Relaxed crystal structures

EuTa2WS6 (P-6), relaxed in r2SCAN:
{"group": "P-6", "cell": {"a": 5.705, "c": 7.43}, "sites": [["Eu", "1d", "1/3", "2/3", 0.5], ["W", "1a", 0, 0, 0], ["Ta", "1c", "1/3", "2/3", 0], ["Ta", "1e", "2/3", "1/3", 0], ["S", "6l", 0.3289, 0.0035, 0.2097]]}

EuTa2WS6 (Amm2), relaxed in r2SCAN:
{"group": "Amm2", "cell": {"a": 7.384, "b": 9.904, "c": 5.722}, "sites": [["Eu", "2b", 0.5, 0, 0.6667], ["W", "2a", 0, 0, 0.0078], ["Ta", "4d", 0, 0.3344, 0.0112], ["S", "4c", 0.21, 0, 0.3339], ["S", "8f", 0.2106, 0.1666, 0.8481]]}

EuTa2WS6 (Amm2), relaxed in r2SCAN:
{"group": "Amm2", "cell": {"a": 7.351, "b": 3.341, "c": 17.013}, "sites": [["Eu", "2b", 0.5, 0, 0], ["Ta", "2a", 0, 0, 0.0028], ["W", "2a", 0, 0, 0.3325], ["Ta", "2a", 0, 0, 0.6699], ["S", "4c", 0.2149, 0, 0.115], ["S", "4c", 0.2089, 0, 0.4432], ["S", "4c", 0.2103, 0, 0.7809]]}

EuTa2WS6 (Amm2), relaxed in r2SCAN:
{"group": "Amm2", "cell": {"a": 14.813, "b": 9.904, "c": 5.72}, "sites": [["Eu", "4c", 0.2486, 0, 0.6667], ["W", "2a", 0, 0, 0.0081], ["Ta", "4d", 0, 0.3345, 0.0119], ["S", "4c", 0.1047, 0, 0.334], ["S", "8f", 0.105, 0.1667, 0.8488], ["W", "2b", 0.5, 0, 0.6661], ["Ta", "4e", 0.5, 0.3333, 0.6661], ["S", "4c", 0.3951, 0, 0.3337], ["S", "8f", 0.3951, 0.1663, 0.8324]]}

Eu2Ta4WMoS12 (Amm2), relaxed in r2SCAN:
{"group": "Amm2", "cell": {"a": 14.785, "b": 9.92, "c": 5.728}, "sites": [["Eu", "4c", 0.2482, 0, 0.6667], ["Mo", "2a", 0, 0, 0.0047], ["Ta", "4d", 0, 0.3345, 0.0085], ["S", "4c", 0.1047, 0, 0.3326], ["S", "8f", 0.1049, 0.1677, 0.8445], ["W", "2b", 0.5, 0, 0.6663], ["Ta", "4e", 0.5, 0.3333, 0.6663], ["S", "4c", 0.395, 0, 0.3338], ["S", "8f", 0.395, 0.1663, 0.8326]]}
